Relaxed surfaces of CsNaTe (P4/nmm)

Miller indices refer to the conventional cell with roughly a = 5.2 Å, c = 8.5 Å. A slab's termination, or an adsorbate's site, needn't be the most stable one. Unless it was free, the lattice is the bulk crystal's, which may come from another functional.

A (001) slab (4 Cs, 4 Na and 4 Te atoms), relaxed in r2SCAN:
12
Lattice="5.2515 0 0 0 5.2515 0 0 0 30.72" pbc="T T F"
Cs 1.313 1.313 8.034
Te 3.939 3.939 9.262
Na 3.939 1.313 11.015
Na 1.313 3.939 11.015
Te 1.313 1.313 12.752
Cs 3.939 3.939 14.015
Cs 1.313 1.313 16.705
Te 3.939 3.939 17.968
Na 3.939 1.313 19.705
Na 1.313 3.939 19.705
Te 1.313 1.313 21.458
Cs 3.939 3.939 22.686

A (001) slab (6 Cs, 6 Na and 6 Te atoms), relaxed in r2SCAN with the first 6 atoms held:
18
Lattice="5.2515 0 0 0 5.2515 0 0 0 39.2181" pbc="T T F"
Cs 1.313 1.313 16.688
Te 3.939 3.939 17.892
Na 3.939 1.313 19.609
Na 1.313 3.939 19.609
Te 1.313 1.313 21.326
Cs 3.939 3.939 22.53
Cs 1.313 1.313 8.007
Te 3.939 3.939 9.22
Na 3.939 1.313 10.984
Na 1.313 3.939 10.984
Te 1.313 1.313 12.73
Cs 3.939 3.939 13.977
Cs 1.313 1.313 25.241
Te 3.939 3.939 26.488
Na 3.939 1.313 28.234
Na 1.313 3.939 28.234
Te 1.313 1.313 29.998
Cs 3.939 3.939 31.211
